Relaxed surfaces of Sc4Te5Se (C2/m)

Miller indices refer to the conventional cell with roughly a = 17.8 Å, b = 4.0 Å, c = 8.3 Å, beta = 102.6°. A slab's termination, or an adsorbate's site, needn't be the most stable one. Unless it was free, the lattice is the bulk crystal's, which may come from another functional.

A (100) slab with C added as an adsorbate (1 C, 8 Sc, 2 Se and 10 Te atoms), relaxed in RPBE with the first 14 atoms held:
21
Lattice="8.1761 0 0 0 8.4646 0 0 0 20.7494" pbc="T T F"
Te 0 0.302 6.213
Te 4.088 0.302 6.213
Te 0 4.381 6.215
Te 4.088 4.381 6.215
Sc 2.044 2.344 6.456
Sc 6.132 2.344 6.456
Sc 0 0.191 9.12
Sc 4.088 0.191 9.12
Se 2.044 2.339 9.125
Se 6.132 2.339 9.125
Sc 0 4.488 9.129
Sc 4.088 4.488 9.129
Te 2.044 6.571 9.125
Te 6.132 6.571 9.125
Te 0 0.289 11.982
Sc 2.107 2.337 11.981
Sc 6.069 2.336 11.98
Te 0 4.387 11.99
Te 4.088 0.237 12.063
Te 4.088 4.437 12.069
C 0 2.335 12.918

A (100) slab with O added as an adsorbate (1 O, 8 Sc, 2 Se and 10 Te atoms), relaxed in RPBE with the first 14 atoms held:
21
Lattice="8.1761 0 0 0 8.4646 0 0 0 20.7494" pbc="T T F"
Te 0 0.302 6.213
Te 4.088 0.302 6.213
Te 0 4.381 6.215
Te 4.088 4.381 6.215
Sc 2.044 2.344 6.456
Sc 6.132 2.344 6.456
Sc 0 0.191 9.12
Sc 4.088 0.191 9.12
Se 2.044 2.339 9.125
Se 6.132 2.339 9.125
Sc 0 4.488 9.129
Sc 4.088 4.488 9.129
Te 2.044 6.571 9.125
Te 6.132 6.571 9.125
Sc 1.832 2.336 11.884
Sc 6.344 2.336 11.884
Te 0 8.428 11.941
Te 4.088 0.406 12.033
Te 4.088 4.239 12.027
Te 0 4.885 12.041
O 0 2.812 12.696

A (100) slab with O added as an adsorbate (1 O, 8 Sc, 2 Se and 10 Te atoms), relaxed in RPBE with the first 14 atoms held:
21
Lattice="8.1761 0 0 0 8.4646 0 0 0 20.7494" pbc="T T F"
Te 0 0.302 6.213
Te 4.088 0.302 6.213
Te 0 4.381 6.215
Te 4.088 4.381 6.215
Sc 2.044 2.344 6.456
Sc 6.132 2.344 6.456
Sc 0 0.191 9.12
Sc 4.088 0.191 9.12
Se 2.044 2.339 9.125
Se 6.132 2.339 9.125
Sc 0 4.488 9.129
Sc 4.088 4.488 9.129
Te 2.044 6.571 9.125
Te 6.132 6.571 9.125
Sc 2.156 2.212 11.792
Sc 6.075 2.423 11.927
Te 8.17 0.351 11.979
Te 3.909 4.467 11.962
Te 4.135 0.226 12.05
Te 0.33 4.444 12.298
O 6.92 3.542 13.19

A (100) slab with O added as an adsorbate (1 O, 8 Sc, 2 Se and 10 Te atoms), relaxed in RPBE with the first 14 atoms held:
21
Lattice="8.1761 0 0 0 8.4646 0 0 0 20.7494" pbc="T T F"
Te 0 0.302 6.213
Te 4.088 0.302 6.213
Te 0 4.381 6.215
Te 4.088 4.381 6.215
Sc 2.044 2.344 6.456
Sc 6.132 2.344 6.456
Sc 0 0.191 9.12
Sc 4.088 0.191 9.12
Se 2.044 2.339 9.125
Se 6.132 2.339 9.125
Sc 0 4.488 9.129
Sc 4.088 4.488 9.129
Te 2.044 6.571 9.125
Te 6.132 6.571 9.125
Sc 2.044 2.145 11.786
Sc 6.132 2.306 11.871
Te 4.102 0.245 12.047
Te 8.163 0.245 12.047
Te 0.448 4.522 12.103
Te 3.64 4.522 12.103
O 6.132 4.059 12.448

A (100) slab with O added as an adsorbate (1 O, 8 Sc, 2 Se and 10 Te atoms), relaxed in RPBE with the first 14 atoms held:
21
Lattice="8.1761 0 0 0 8.4646 0 0 0 20.7494" pbc="T T F"
Te 0 0.302 6.213
Te 4.088 0.302 6.213
Te 0 4.381 6.215
Te 4.088 4.381 6.215
Sc 2.044 2.344 6.456
Sc 6.132 2.344 6.456
Sc 0 0.191 9.12
Sc 4.088 0.191 9.12
Se 2.044 2.339 9.125
Se 6.132 2.339 9.125
Sc 0 4.488 9.129
Sc 4.088 4.488 9.129
Te 2.044 6.571 9.125
Te 6.132 6.571 9.125
O 0 0.905 11.149
Sc 1.839 2.121 11.803
Sc 6.337 2.121 11.803
Te 4.088 0.224 11.999
Te 4.088 4.087 11.983
Te 0 4.333 12.041
Te 0 0.265 13.152

A (31-2) slab (16 Sc, 4 Se and 20 Te atoms), relaxed in r2SCAN+rVV10:
40
Lattice="10.7051 0 0 -4.65 9.7708 0 0 0 24.8835" pbc="T T F"
Te -3.641 9.676 6.485
Te 4.231 4.024 7.178
Sc 2.64 1.768 7.643
Sc 9.869 0.56 8.399
Te 7.643 2.318 8.41
Te 3.712 7.89 8.401
Sc 2.3 5.446 8.648
Se 0.675 3.102 8.672
Te -0.075 6.844 9.168
Sc -1.511 4.443 9.485
Sc 5.425 3.374 9.877
Te 3.787 0.992 10.04
Te 6.81 5.919 10.122
Te 10.652 0.045 11.082
Sc 1.581 2.443 11.113
Se 3.044 4.908 11.149
Sc 4.432 7.399 11.058
Sc 0.768 6.418 11.99
Te -0.75 3.87 12.129
Te 2.264 8.797 12.215
Te 6.059 2.881 12.669
Te -1.632 7.809 12.755
Sc 7.555 5.261 12.894
Se 5.279 6.77 13.735
Te 2.321 1.863 13.801
Sc 3.891 4.28 13.826
Sc -3.962 9.236 13.77
Te 9.187 0.916 14.844
Te 1.513 5.76 14.762
Sc 2.899 8.305 15.007
Sc -0.871 7.236 15.399
Te 8.398 4.834 15.715
Sc 6.023 6.232 16.235
Se -3.057 8.576 16.211
Sc 3.105 1.348 16.484
Te 4.612 3.789 16.483
Te 0.68 9.36 16.473
Sc 10.333 0.14 17.241
Te 4.092 7.654 17.706
Te 1.26 2.003 18.399

A (110) slab (12 Sc, 3 Se and 15 Te atoms), relaxed in r2SCAN+rVV10:
30
Lattice="8.2085 0 0 -1.9803 8.8488 0 0 0 27.9478" pbc="T T F"
Te 1 6.208 7.048
Te 2.708 2.354 8.371
Sc 0.307 8.405 8.471
Sc 1.999 5.028 9.35
Te 6.253 7.96 10.007
Se 2.105 7.943 10.301
Sc 4.003 1.831 10.876
Te 0.029 4.64 11.294
Te 4.156 4.702 11.257
Sc 4.22 7.553 11.939
Sc 0.049 7.399 12.005
Te 6.169 1.437 12.632
Te 1.99 1.397 12.762
Sc 2.043 4.264 13.293
Se 2.124 7.019 13.974
Te 6.228 7.019 13.974
Sc 4.185 0.926 14.655
Te 4.238 3.793 15.186
Te 0.06 3.753 15.316
Sc 4.199 6.64 15.943
Sc 0.028 6.486 16.009
Te 2.072 0.488 16.691
Te 6.199 0.55 16.653
Sc 2.225 3.359 17.071
Se 2.143 6.096 17.646
Te 6.203 6.078 17.941
Sc 4.229 0.162 18.598
Sc 3.941 5.633 19.477
Te 3.52 2.836 19.577
Te 3.247 7.83 20.9

A (112) slab (16 Sc, 4 Se and 20 Te atoms), relaxed in r2SCAN+rVV10:
40
Lattice="9.0676 0 0 0.0074 11.4949 0 0 0 24.9619" pbc="T T F"
Te 5.463 8.952 6.464
Te 4.761 2.589 7.304
Sc 4.995 11.304 7.718
Te 1.092 8.916 8.113
Sc 7.443 8.523 8.332
Te 7.398 5.57 8.372
Sc 7.217 2.791 8.67
Se 7.37 11.489 8.727
Te 0.945 2.618 9.167
Sc 0.879 11.24 9.55
Sc 3.668 2.752 10.061
Te 3.668 5.592 10.121
Te 3.721 11.294 10.217
Sc 6.367 5.589 10.966
Te 6.489 8.45 11.062
Se 6.38 2.728 11.203
Sc 6.473 11.344 11.246
Sc 0.047 2.669 12.146
Te 9.06 5.56 12.109
Te 0.052 11.296 12.221
Te 2.767 8.425 12.741
Sc 2.765 5.557 12.816
Te 2.82 2.665 12.852
Sc 5.414 8.376 13.716
Se 5.5 5.497 13.759
Te 5.398 11.27 13.9
Sc 5.513 2.637 13.996
Te 8.166 8.426 14.745
Te 8.212 2.633 14.841
Sc 8.212 5.474 14.901
Sc 1.94 8.48 15.412
Te 1.867 5.608 15.795
Se 4.517 8.231 16.235
Sc 4.663 5.434 16.292
Te 4.482 2.655 16.59
Sc 4.444 11.197 16.63
Te 1.727 10.804 16.849
Sc 6.892 8.416 17.244
Te 7.118 5.637 17.658
Te 6.423 10.769 18.498

A (310) slab (16 Sc, 4 Se and 20 Te atoms), relaxed in r2SCAN+rVV10:
40
Lattice="8.2085 0 0 -1.9803 10.5203 0 0 0 31.3463" pbc="T T F"
Te 1.123 5.503 7.327
Sc 1.988 3.876 9.374
Sc 0.24 6.964 9.441
Te 0.759 9.529 10.364
Te 4.164 2.615 10.548
Te 0.029 2.418 10.651
Te 6.225 6.021 10.747
Se 2.031 5.901 11.072
Sc 2.167 1.207 12.172
Sc -0.042 4.704 12.386
Sc 4.201 4.814 12.363
Sc 2.008 8.197 12.572
Te 0.104 0.14 13.914
Te 4.185 0.147 13.991
Se 2.133 3.584 14.047
Te 4.179 7.144 13.997
Te 6.187 3.562 14.06
Te -0.007 7.051 14.122
Sc 0.148 2.373 15.606
Sc 4.1 2.511 15.741
Sc 2.21 5.889 15.687
Sc 0.057 9.515 15.659
Te 2.274 8.353 17.224
Se 2.114 1.299 17.299
Te 6.269 1.321 17.286
Te 6.297 8.26 17.349
Te 0.063 4.737 17.355
Te 4.144 4.744 17.432
Sc 0.259 7.207 18.775
Sc 0.047 0.069 18.983
Sc 4.289 0.179 18.96
Sc 2.081 3.677 19.175
Se 0.236 9.503 20.274
Te 4.251 9.383 20.599
Te 4.219 2.466 20.695
Te 0.084 2.268 20.799
Te 1.508 5.875 20.982
Sc 2.028 8.44 21.905
Sc 2.259 1.008 21.972
Te 1.145 9.901 24.02

A (11-3) slab (20 Sc, 5 Se and 25 Te atoms), relaxed in r2SCAN+rVV10 with the first 17 atoms held:
50
Lattice="9.0676 0 0 4.4706 13.8956 0 0 0 25.8239" pbc="T T F"
Sc 11.795 9.084 11.019
Te 5.376 8.2 11.229
Te 10.853 6.416 11.598
Te 7.262 4.631 11.967
Sc 9.911 3.747 12.177
Te 3.592 2.872 12.333
Sc 6.356 1.982 12.505
Se 9.064 1.072 12.727
Sc 2.704 0.162 12.949
Te 9.938 13.167 13.121
Sc 12.687 12.292 13.278
Te 6.268 11.408 13.487
Te 11.746 9.623 13.857
Te 8.155 7.839 14.226
Sc 10.804 6.954 14.436
Te 4.485 6.079 14.592
Sc 7.249 5.189 14.764
Te 10.159 12.012 7.259
Te 6.201 10.33 7.627
Te 4.184 5.261 7.821
Te 8.226 6.847 7.806
Sc 12.543 10.87 8.009
Sc 9.053 9.51 8.137
Se 11.669 8.531 8.368
Sc 5.48 7.583 8.495
Sc 10.763 5.872 8.842
Te 9.99 3.204 9.333
Te 6.43 1.406 9.603
Te 7.136 13.539 9.951
Sc 9.087 0.743 10.127
Sc 9.917 12.742 10.236
Se 12.64 11.784 10.465
Sc 6.254 10.885 10.73
Te 9.003 9.999 10.872
Se 9.967 4.257 14.912
Sc 3.637 3.312 15.268
Te 6.378 2.485 15.358
Te 2.742 0.669 15.733
Sc 9.089 1.495 15.815
Te 12.598 12.755 16.038
Sc 11.779 10.068 16.685
Sc 8.078 8.493 16.961
Se 10.86 7.399 17.069
Sc 4.422 6.61 17.32
Sc 9.97 4.754 17.555
Te 5.309 9.28 17.629
Te 7.275 5.819 17.713
Te 9.34 10.842 17.655
Te 3.577 4.034 18.109
Te 9.065 2.315 18.396

A (20-1) slab (16 Sc, 4 Se and 20 Te atoms), relaxed in r2SCAN+rVV10:
40
Lattice="8.0469 0 0 2.0117 10.6322 0 0 0 28.2054" pbc="T T F"
Te 1.982 1.312 7.438
Te 6.068 1.315 7.439
Te 4.031 4.754 7.47
Sc 2.254 3.574 9.149
Sc 4.026 0.261 9.174
Sc 8.048 0.357 9.235
Sc 5.803 3.576 9.153
Te 1.976 5.935 10.667
Te 6.071 5.947 10.671
Te 4.027 9.528 10.676
Te 8.046 9.542 10.69
Se 8.048 2.468 10.831
Se 4.024 2.405 10.87
Sc 1.981 1.126 12.404
Sc 6.067 1.156 12.414
Sc 8.042 4.797 12.364
Sc 4.03 4.887 12.384
Te 2.034 3.512 14.047
Te 8.047 0.004 14.124
Te 6.014 3.53 14.052
Te 6.035 10.628 14.081
Te 4.001 7.12 14.158
Te 8.068 7.102 14.153
Sc 2.005 5.746 15.821
Sc 6.04 5.835 15.842
Sc 4.054 9.506 15.801
Sc 8.015 9.476 15.792
Se 2.011 8.228 17.336
Se 6.034 8.164 17.374
Te 2.009 1.104 17.529
Te 6.036 1.091 17.515
Te 4.059 4.697 17.538
Te 8.011 4.686 17.534
Sc 6.035 10.275 18.97
Sc 2.009 10.371 19.032
Sc 3.781 7.058 19.056
Sc 8.279 7.056 19.053
Te 2.004 5.878 20.735
Te 4.053 9.32 20.767
Te 8.014 9.317 20.766

A (51-2) slab (20 Sc, 5 Se and 25 Te atoms), relaxed in r2SCAN+rVV10:
50
Lattice="10.8208 0 0 -3.2285 11.0322 0 0 0 27.605" pbc="T T F"
Te 6.374 8.259 6.735
Te 8.96 2.44 7.331
Sc 6.402 10.787 7.779
Te 5.991 4.695 9.082
Sc 5.246 7.451 9.106
Sc 6.918 2.052 9.259
Se 4.415 10.313 9.362
Te 0.699 0.279 9.732
Te -1.01 5.702 9.733
Sc -0.361 2.994 9.856
Te 2.602 6.977 9.951
Te 4.556 1.24 10.51
Sc 2.275 9.628 10.828
Sc 7.558 5.117 11.422
Te 6.836 7.89 11.449
Sc 6.091 10.649 11.439
Se 8.405 2.367 11.508
Te 1.403 3.368 12.047
Sc 0.712 6.149 12.018
Te -0.159 8.931 12.222
Sc 6.065 1.813 13.001
Te 5.353 4.512 13.138
Te 3.825 10.024 13.127
Te 0 0 13.803
Sc -0.769 2.853 13.77
Se -1.614 5.516 13.803
Sc 8.361 8.179 13.835
Te 3.767 1.009 14.478
Te 2.24 6.52 14.467
Sc 1.527 9.219 14.604
Te 7.752 2.101 15.383
Sc 6.88 4.883 15.587
Te 6.189 7.665 15.558
Se -0.813 8.666 16.097
Sc 1.501 0.383 16.166
Te 0.756 3.142 16.156
Sc 0.035 5.915 16.183
Sc 5.318 1.404 16.777
Te 3.036 9.792 17.095
Te 4.99 4.055 17.654
Sc 7.953 8.038 17.749
Te 8.603 5.33 17.872
Te 6.893 10.753 17.873
Se 3.178 0.72 18.243
Sc 0.675 8.98 18.346
Sc 2.347 3.581 18.499
Te 1.602 6.337 18.523
Sc 1.19 0.245 19.826
Te -1.367 8.592 20.274
Te 1.219 2.773 20.87

A (31-3) slab (40 Sc, 10 Se and 50 Te atoms), relaxed in r2SCAN+rVV10:
100
Lattice="12.2257 0 0 4.171 20.9999 0 0 0 26.0044" pbc="T T F"
Te 6.146 3.062 7.204
Te 8.494 13.604 7.159
Te 2.768 7.077 7.437
Te 10.166 2.8 7.472
Te 4.782 17.434 7.474
Sc 6.534 15.464 8.106
Sc 4.447 5.034 8.176
Sc 8.292 4.608 8.261
Te 12.274 17.067 8.382
Te 10.223 6.694 8.457
Sc 10.102 15.409 8.468
Te 6.347 10.524 8.732
Se 6.351 6.677 8.85
Se 8.332 17.233 8.853
Te 8.342 20.961 8.853
Sc 4.267 8.611 9.128
Sc 6.18 19.134 9.158
Sc 8.266 8.493 9.295
Sc 10.372 19.053 9.297
Te 8.174 0.02 9.577
Te 10.327 10.568 9.571
Te 0.027 0.002 9.68
Te 2.157 10.52 9.685
Sc 5.979 1.908 9.969
Sc 8.115 12.419 9.974
Sc 10.292 2.011 10.071
Sc 12.409 12.298 10.439
Te 6.123 14.415 10.622
Te 4.055 3.953 10.694
Te 14.272 14.334 10.702
Te 12.293 3.898 10.798
Se 8.182 3.893 10.85
Se 10.25 14.369 10.854
Sc 10.307 5.815 11.267
Sc 12.349 16.355 11.296
Sc 6.157 5.738 11.367
Sc 8.125 16.32 11.42
Te 4.165 7.841 11.874
Te 12.275 7.841 11.935
Te 6.145 18.319 11.88
Te 14.337 18.309 11.908
Te 8.176 7.774 12.006
Te 10.22 18.27 11.981
Sc 2.168 9.793 12.408
Sc 4.135 20.378 12.422
Sc 10.147 9.759 12.476
Sc 12.271 20.311 12.475
Te 6.034 1.24 12.791
Te 8.102 11.714 12.768
Se 10.135 1.189 13.002
Se 12.22 11.689 13.002
Te 2.01 1.139 13.214
Te 4.113 11.664 13.236
Sc 12.17 3.067 13.529
Sc 14.294 13.62 13.529
Sc 8.08 3.001 13.583
Sc 10.047 13.586 13.597
Te 1.995 5.109 14.024
Te 4.039 15.605 13.998
Te 6.07 5.059 14.125
Te 10.104 5.069 14.097
Te 8.05 15.538 14.13
Te 12.166 15.538 14.069
Sc 4.09 7.059 14.584
Sc 6.057 17.641 14.638
Sc 12.092 7.024 14.708
Sc 14.133 17.563 14.737
Se 1.965 9.01 15.15
Se 4.033 19.486 15.154
Te 12.147 19.481 15.206
Te 10.168 9.045 15.302
Te 8.16 19.425 15.311
Te 6.092 8.964 15.383
Sc 12.031 11.081 15.566
Sc 9.978 0.368 15.933
Sc 2.065 0.471 16.036
Sc 4.099 10.96 16.031
Te 8.017 2.377 16.324
Te 10.058 12.859 16.319
Te 12.096 2.359 16.428
Te 14.114 12.81 16.433
Sc 1.843 4.325 16.707
Sc 3.949 14.886 16.709
Sc 6.035 4.245 16.846
Sc 7.948 14.767 16.877
Te 3.873 2.418 17.151
Se 3.883 6.146 17.151
Se 5.864 16.701 17.154
Te 5.868 12.855 17.273
Sc 2.113 7.969 17.536
Te 14.217 16.685 17.547
Te 12.167 6.311 17.623
Sc 3.923 18.771 17.744
Sc 7.768 18.345 17.829
Sc 5.681 7.915 17.898
Te 7.433 5.945 18.531
Te 14.274 20.579 18.532
Te 9.447 16.302 18.567
Te 3.721 9.774 18.845
Te 6.069 20.316 18.8
